Relaxed surfaces of KNd2CuS4 (Cmcm)

Miller indices refer to the conventional cell with roughly a = 4.1 Å, b = 13.9 Å, c = 14.0 Å. A slab's termination, or an adsorbate's site, needn't be the most stable one. Unless it was free, the lattice is the bulk crystal's, which may come from another functional.

A (130) slab (8 Cu, 8 K, 16 Nd and 32 S atoms), relaxed in r2SCAN:
64
Lattice="9.2393 0 0 0 14.0075 0 0 0 27.8462" pbc="T T F"
Cu 1.632 10.506 8.409
K 5.364 10.506 8.438
S 2.709 8.536 8.547
S 8.596 10.506 8.513
S 2.709 12.475 8.547
Nd 0.07 7.894 9.179
Nd 0.07 13.117 9.179
S 6.559 7.009 9.434
S 6.559 14.003 9.434
Nd 3.859 0.77 9.709
Nd 3.859 6.234 9.709
S 1.139 1.597 9.97
S 4.373 3.502 9.995
S 1.139 5.407 9.97
K 7.643 3.502 10.191
Cu 2.169 3.502 10.844
Cu 8.25 10.506 10.877
K 2.796 10.506 11.453
S 5.954 10.506 11.55
S 0.095 8.647 11.792
S 0.095 12.364 11.792
Nd 6.631 7.873 12.106
Nd 6.631 13.138 12.106
S 3.872 0.017 12.383
S 3.872 6.987 12.383
Nd 1.113 0.908 12.669
Nd 1.113 6.096 12.669
S 7.685 1.634 13.013
S 7.685 5.37 13.013
K 4.979 3.502 13.233
S 1.808 3.502 13.262
Cu 8.737 3.502 13.931
Cu 5.555 10.506 13.915
K 0.073 10.506 14.614
S 3.244 10.506 14.584
S 6.606 8.638 14.834
S 6.606 12.374 14.834
Nd 3.939 7.912 15.177
Nd 3.939 13.099 15.177
S 1.18 7.021 15.463
S 1.18 13.99 15.463
Nd 7.66 0.869 15.74
Nd 7.66 6.135 15.74
S 4.957 1.643 16.054
S 4.957 5.361 16.054
S 8.337 3.502 16.297
K 2.256 3.502 16.393
Cu 6.041 3.502 16.969
Cu 2.883 10.506 17.002
K 6.649 10.506 17.655
S 3.913 8.601 17.876
S 0.679 10.506 17.851
S 3.913 12.41 17.876
Nd 1.193 7.774 18.137
Nd 1.193 13.238 18.137
S 7.732 0.005 18.412
S 7.732 6.999 18.412
Nd 4.982 0.89 18.667
Nd 4.982 6.114 18.667
S 2.343 1.532 19.299
S 5.695 3.502 19.333
S 2.343 5.472 19.299
Cu 3.42 3.502 19.437
K 8.927 3.502 19.408

A (130) slab (8 Cu, 8 K, 16 Nd and 32 S atoms), relaxed in r2SCAN with the first 26 atoms held:
64
Lattice="9.2393 0 0 0 14.0075 0 0 0 27.2632" pbc="T T F"
K 2.756 10.506 11.417
S 5.947 10.506 11.515
S 0.059 8.627 11.754
S 0.059 12.385 11.754
Nd 6.616 7.877 12.104
Nd 6.616 13.134 12.104
S 3.869 0 12.396
S 3.869 7.004 12.396
Nd 1.121 0.873 12.688
Nd 1.121 6.13 12.688
S 7.678 1.623 13.037
S 7.678 5.381 13.037
S 1.79 3.502 13.276
K 4.982 3.502 13.374
Cu 5.567 10.506 13.889
Cu 8.725 3.502 13.957
K 0.07 10.506 14.472
S 3.262 10.506 14.57
S 6.613 8.627 14.809
S 6.613 12.385 14.809
Nd 3.931 7.877 15.158
Nd 3.931 13.134 15.158
S 1.183 0 15.45
S 1.183 7.004 15.45
Nd 7.675 0.873 15.742
Nd 7.675 6.13 15.742
Cu 5.136 3.502 8.23
Cu 1.574 10.506 8.381
K 5.352 10.506 8.421
S 2.675 8.56 8.515
S 8.556 10.506 8.473
S 2.675 12.451 8.515
Nd 0.02 7.881 9.157
Nd 0.02 13.13 9.157
S 6.535 0.055 9.368
S 6.535 6.949 9.368
Nd 3.817 0.638 9.727
Nd 3.817 6.366 9.727
S 1.159 1.589 9.933
S 1.159 5.414 9.933
S 4.325 3.502 10.151
K 7.76 3.502 10.406
Cu 8.224 10.506 10.843
Cu 2.019 3.502 10.953
S 4.969 1.662 16.007
S 4.969 5.341 16.007
S 8.404 3.502 16.267
K 2.319 3.502 16.702
Cu 6.105 3.502 16.943
Cu 2.902 10.506 16.986
K 6.667 10.506 17.702
S 3.935 8.582 17.801
S 0.704 10.506 17.804
S 3.935 12.429 17.801
Nd 1.185 7.782 18.155
Nd 1.185 13.23 18.155
S 7.695 7.071 18.34
S 7.695 13.94 18.34
Nd 4.945 0.987 18.682
Nd 4.945 6.016 18.682
S 5.924 3.502 19.244
S 2.335 1.386 19.312
S 2.335 5.618 19.312
K 9.09 3.502 19.525

A (130) slab (8 Cu, 8 K, 16 Nd and 32 S atoms), relaxed in r2SCAN with the first 26 atoms held:
64
Lattice="9.2393 0 0 0 14.0075 0 0 0 27.2632" pbc="T T F"
K 2.756 10.506 11.417
S 5.947 10.506 11.515
S 0.059 8.627 11.754
S 0.059 12.385 11.754
Nd 6.616 7.877 12.104
Nd 6.616 13.134 12.104
S 3.869 0 12.396
S 3.869 7.004 12.396
Nd 1.121 0.873 12.688
Nd 1.121 6.13 12.688
S 7.678 1.623 13.037
S 7.678 5.381 13.037
S 1.79 3.502 13.276
K 4.982 3.502 13.374
Cu 5.567 10.506 13.889
Cu 8.725 3.502 13.957
K 0.07 10.506 14.472
S 3.262 10.506 14.57
S 6.613 8.627 14.809
S 6.613 12.385 14.809
Nd 3.931 7.877 15.158
Nd 3.931 13.134 15.158
S 1.183 0 15.45
S 1.183 7.004 15.45
Nd 7.675 0.873 15.742
Nd 7.675 6.13 15.742
Cu 5.03 3.502 8.179
Cu 1.577 10.506 8.378
K 5.353 10.506 8.42
S 2.677 8.559 8.52
S 8.559 10.506 8.475
S 2.677 12.452 8.52
Nd 0.022 7.88 9.156
Nd 0.022 13.132 9.156
S 6.534 0.041 9.376
S 6.534 6.963 9.376
Nd 3.819 0.645 9.722
Nd 3.819 6.359 9.722
S 1.158 1.59 9.938
S 1.158 5.414 9.938
S 4.338 3.502 10.154
K 7.74 3.502 10.376
Cu 8.226 10.506 10.844
Cu 2.023 3.502 10.951
S 4.968 1.661 16.013
S 4.968 5.343 16.013
S 8.398 3.502 16.272
K 2.314 3.502 16.687
Cu 6.1 3.502 16.952
Cu 2.899 10.506 16.989
K 6.667 10.506 17.694
S 3.93 8.584 17.806
S 0.707 10.506 17.801
S 3.93 12.427 17.806
Nd 1.181 7.776 18.155
Nd 1.181 13.235 18.155
S 7.692 7.074 18.346
S 7.692 13.938 18.346
Nd 4.945 0.985 18.686
Nd 4.945 6.018 18.686
S 2.332 1.389 19.308
S 5.916 3.502 19.252
S 2.332 5.615 19.308
K 9.084 3.502 19.518

A (001) slab (2 Cu, 2 K, 4 Nd and 8 S atoms), relaxed in r2SCAN with the first 7 atoms held:
16
Lattice="4.067 0 0 2.0335 6.9389 0 0 0 27.6886" pbc="T T F"
S 4.067 3.655 11.026
S 2.033 0.979 12.905
Cu 4.067 2.261 12.905
K 2.033 5.457 12.905
S 4.067 3.655 14.784
Nd 2.033 1.87 15.533
S 0 0 16.407
S 2.033 3.392 7.829
Nd 4.067 4.966 8.68
S 2.033 6.936 9.38
Nd 2.033 1.833 10.197
Nd 4.067 5.069 17.302
S 2.033 3.255 18.056
K 4.067 1.353 19.621
Cu 2.033 4.984 19.627
S 4.067 5.897 19.978

A (131) slab (8 Cu, 8 K, 16 Nd and 32 S atoms), relaxed in r2SCAN with the first 24 atoms held:
64
Lattice="9.2393 0 0 2.6853 14.3366 0 0 0 27.757" pbc="T T F"
Nd 1.121 4.626 11.643
S 1.79 1.932 11.658
K 4.982 1.912 11.754
S 7.678 3.819 11.825
S 9.299 10.935 12.064
Cu 8.725 1.787 12.323
Nd 6.616 11.593 12.564
S 3.869 12.384 13.036
Nd 10.36 13.175 13.508
Cu 5.567 8.645 13.749
S 7.678 13.833 14.008
S 6.613 6.613 14.247
K 9.31 8.521 14.318
Nd 3.931 5.806 14.429
S 3.262 8.5 14.414
S 1.183 4.891 14.528
S 8.344 1.282 14.642
Nd 7.675 3.975 14.628
K 2.296 1.261 14.738
S 4.993 3.168 14.809
S 6.613 10.285 15.048
Cu 6.039 1.137 15.308
Nd 3.931 10.943 15.549
S 10.423 11.734 16.02
S 2.703 7.92 8.081
K 5.361 9.849 8.402
Cu 10.856 9.856 8.374
S 8.585 9.825 8.48
S 4.407 2.749 8.617
S 6.591 6.217 8.637
Nd 9.337 7.129 8.578
Nd 3.889 5.394 8.738
K 7.486 3.041 8.763
S 1.134 4.509 8.86
S 2.701 11.74 8.944
Cu 2.476 2.74 9.657
Nd 9.284 12.233 9.676
S 6.537 12.961 10.133
Nd 3.889 13.677 10.559
Cu 8.234 9.302 10.777
S 7.74 0.156 10.983
S 9.332 7.298 11.293
K 2.8 9.142 11.343
Nd 6.629 6.464 11.44
S 5.947 9.15 11.444
S 3.849 5.625 11.54
Nd 7.672 12.518 16.529
Cu 2.859 7.949 16.697
S 4.962 13.199 17.11
S 3.918 5.936 17.216
Nd 1.201 5.082 17.315
S 7.739 4.283 17.432
K 6.702 7.803 17.36
Nd 5.011 3.376 17.517
S 5.69 0.668 17.602
S 9.935 7.793 17.583
Cu 3.449 0.694 17.739
K 8.853 0.61 17.972
S 2.356 2.611 18.034
S 3.944 9.564 17.976
Nd 10.431 10.404 18.51
S 7.716 11.009 18.888
Nd 4.951 11.601 19.322
S 2.498 12.161 20.144

A (011) slab (6 Cu, 6 K, 12 Nd and 24 S atoms), relaxed in r2SCAN with the first 23 atoms held:
48
Lattice="4.067 0 0 0 19.7181 0 0 0 30.9433" pbc="T T F"
Nd 2.033 4.096 12.22
S 0 17.828 12.394
S 2.033 10.926 12.709
K 0 8.323 12.751
S 2.033 1.327 12.972
Cu 2.033 18.73 13.305
Nd 0 12.714 13.449
S 0 4.792 14.163
S 2.033 14.651 14.163
Nd 0 16.588 14.877
Cu 2.033 10.572 15.022
S 2.033 8.257 15.354
K 0 1.261 15.575
S 2.033 18.376 15.617
S 0 11.474 15.932
Nd 2.033 5.488 16.107
Nd 0 8.98 17.149
S 2.033 2.994 17.324
S 0 15.81 17.639
K 2.033 13.206 17.681
S 0 6.211 17.902
Cu 0 3.896 18.234
Nd 2.033 17.598 18.378
S 0 6.105 7.714
K 2.033 3.164 8.083
Nd 2.033 7.712 8.562
S 0 9.86 9.023
S 2.033 0.146 9.226
Cu 0 5.754 10.016
Nd 2.033 11.589 10.087
S 0 3.484 10.423
S 0 13.417 10.576
K 2.033 16.204 10.719
Nd 0 0.576 10.979
S 2.033 6.676 11.006
S 2.033 9.69 19.07
S 0 19.505 19.096
Nd 2.033 1.81 19.703
Cu 0 15.424 19.96
S 0 13.032 20.087
S 0 3.422 20.549
K 2.033 6.025 20.67
S 2.033 16.246 20.907
Nd 0 10.18 21.102
Nd 2.033 13.661 21.687
S 0 7.839 22.467
S 2.033 11.144 22.805
Cu 2.033 8.769 22.871
